Relaxed structures: Fd-3m TiW(110) [bcc (110)] on Fm-3m CdF2(110)

2 cells of TiW(110) on 3 of CdF2(110), with [001] along [1-1-2]; the film is strained by +3.9% and +3.9% in the plane and −4.3% along its normal. The learned potential PET-MAD placed the film on the substrate, for up to three pairs of terminations. DFT then relaxed up to 6 Å on each side of the interface, with the rest of the substrate held and the rest of the film rigid, and the same atoms of each slab alone.

The interface (30 Cd, 60 F, 24 Ti and 24 W atoms), relaxed in r2SCAN+rVV10:
138
Lattice="3.8031 5.3784 0 -7.6063 5.3784 0 0 0 43.2" pbc="T T F"
F 0.003 1.417 6.524
F -3.805 3.964 6.518
F -0.002 3.964 6.518
F -3.8 6.795 6.524
F 0.003 6.795 6.524
F -3.805 9.342 6.518
Cd -1.9 2.69 6.715
Cd 1.903 2.69 6.715
Cd -1.9 8.069 6.715
Cd -3.804 5.378 8.365
Cd -0.001 5.378 8.365
Cd 3.802 5.378 8.365
F -5.707 4.059 8.501
F -1.903 4.059 8.501
F 1.9 4.059 8.501
F -5.705 6.697 8.497
F -1.901 6.697 8.497
F 1.902 6.697 8.497
F -0.001 1.342 10.346
F -3.805 4.034 10.345
F -0.002 4.034 10.345
F -3.804 6.721 10.346
F -0.001 6.721 10.346
F -3.805 9.412 10.345
Cd -1.903 2.689 10.381
Cd 1.901 2.689 10.381
Cd -1.903 8.067 10.381
Cd 0 0 12.247
F -1.902 1.345 12.247
F -5.705 4.034 12.247
F -1.902 4.034 12.247
F 1.902 4.034 12.247
Cd -3.803 5.378 12.247
Cd 0 5.378 12.247
F -5.705 6.723 12.247
F -1.902 6.723 12.247
F 0 1.345 14.148
Cd -1.902 2.689 14.148
Cd 1.902 2.689 14.148
F -3.803 4.034 14.148
F 0 4.034 14.148
F -3.803 6.723 14.148
F 0 6.723 14.148
Cd -1.902 8.068 14.148
F -3.803 9.412 14.148
Cd 0 0 16.05
F -1.902 1.345 16.05
F -5.705 4.034 16.05
F -1.902 4.034 16.05
F 1.902 4.034 16.05
Cd -3.803 5.378 16.05
Cd 0 5.378 16.05
F -5.705 6.723 16.05
F -1.902 6.723 16.05
F 0 1.345 17.951
Cd -1.902 2.689 17.951
Cd 1.902 2.689 17.951
F -3.803 4.034 17.951
F 0 4.034 17.951
F -3.803 6.723 17.951
F 0 6.723 17.951
Cd -1.902 8.068 17.951
F -3.803 9.412 17.951
F -1.873 1.355 19.776
Cd -3.781 5.345 19.818
Cd 3.771 5.333 19.825
F -5.746 6.682 19.805
F -1.88 6.771 19.817
F -1.843 4.059 19.915
Cd 0.028 5.388 19.896
F 1.884 3.998 19.988
F -5.731 4.052 19.985
Cd -1.767 2.629 21.677
F -4.028 6.437 21.797
Cd -5.762 7.8 21.755
Cd -1.967 8.009 21.754
F 0.022 1.016 21.895
F -3.757 3.663 21.903
F 1.074 6.093 22.032
F 0.08 3.688 22.134
F -1.545 5.844 22.099
F -3.883 9.094 22.079
Cd 2.738 5.113 23.558
Cd -3.213 5.254 23.559
Cd -0.162 5.372 23.753
F -1.275 8.236 24.238
F -2.214 2.883 24.294
F -4.868 7.425 24.374
F 0.153 1.989 24.552
F -6.11 5.126 24.661
Ti -3.623 3.166 25.769
Ti -0.82 3.239 25.824
Ti -4.582 6.01 25.877
Ti 0.156 0.583 25.989
W -2.545 8.628 25.956
W 2.247 3.284 26.055
W 1.204 5.689 26.136
W -1.731 5.904 26.078
W -1.663 1.853 28.048
W -5.472 4.523 28.022
W -2.631 4.562 28.007
W 1.221 1.884 28.066
Ti 0.221 4.532 28.088
Ti 3.104 4.535 28.136
Ti -0.714 7.228 28.056
Ti -3.542 7.277 28.056
Ti 0.248 0.527 30.209
Ti -3.538 3.217 30.183
Ti -0.702 3.199 30.205
W 2.139 3.181 30.241
Ti -4.517 5.874 30.191
W -1.681 5.88 30.222
W 1.199 5.918 30.231
W -2.588 8.609 30.219
W -1.663 1.85 32.346
W 1.201 1.868 32.346
W -5.466 4.539 32.346
Ti 3.094 4.544 32.345
W -2.602 4.557 32.346
Ti 0.247 4.553 32.346
Ti -3.557 7.242 32.346
Ti -0.709 7.233 32.345
Ti 0.257 0.529 34.492
Ti -3.546 3.218 34.492
Ti -0.717 3.184 34.494
W 2.141 3.19 34.539
Ti -4.52 5.873 34.494
W -1.662 5.88 34.539
W 1.205 5.899 34.538
W -2.598 8.588 34.538
W 1.187 1.831 36.514
W -1.636 1.867 36.516
W -2.616 4.52 36.514
W -5.439 4.556 36.516
Ti 0.228 4.514 36.655
Ti 3.123 4.576 36.652
Ti -3.575 7.204 36.655
Ti -0.68 7.266 36.652

The strained slab of Fd-3m TiW(110) [bcc (110)] alone (24 Ti and 24 W atoms), relaxed in r2SCAN+rVV10:
48
Lattice="3.8031 5.3784 0 -7.6063 5.3784 0 0 0 24" pbc="T T F"
Ti 0.206 0.49 6.657
Ti -3.597 3.179 6.657
Ti -0.655 3.306 6.658
Ti -4.458 5.994 6.658
W 2.191 3.297 6.804
W 1.164 5.878 6.805
W -1.613 5.986 6.804
W -2.639 8.567 6.805
W -1.657 1.889 8.742
W 1.208 1.908 8.741
W -5.461 4.578 8.742
W -2.595 4.597 8.741
Ti 0.262 4.603 8.814
Ti 3.092 4.572 8.813
Ti -3.541 7.293 8.814
Ti -0.711 7.261 8.813
Ti 0.264 0.573 10.917
Ti -0.713 3.225 10.917
W 2.132 3.215 10.949
Ti -3.539 3.262 10.917
Ti -4.516 5.914 10.917
W -1.671 5.904 10.949
W 1.222 5.961 10.949
W -2.582 8.65 10.949
W -1.657 1.89 13.066
W 1.208 1.908 13.066
W -5.46 4.579 13.066
W -2.596 4.598 13.066
Ti 0.253 4.593 13.066
Ti 3.1 4.584 13.065
Ti -3.55 7.283 13.066
Ti -0.703 7.273 13.065
Ti 0.264 0.569 15.213
Ti -0.711 3.224 15.214
Ti -3.539 3.258 15.213
Ti -4.514 5.913 15.214
W 2.147 3.231 15.259
W -1.656 5.92 15.259
W 1.211 5.939 15.259
W -2.592 8.628 15.259
W -1.63 1.907 17.236
W 1.193 1.871 17.234
W -5.433 4.596 17.236
W -2.61 4.56 17.234
Ti 0.234 4.554 17.375
Ti 3.13 4.617 17.372
Ti -3.569 7.244 17.375
Ti -0.674 7.306 17.372
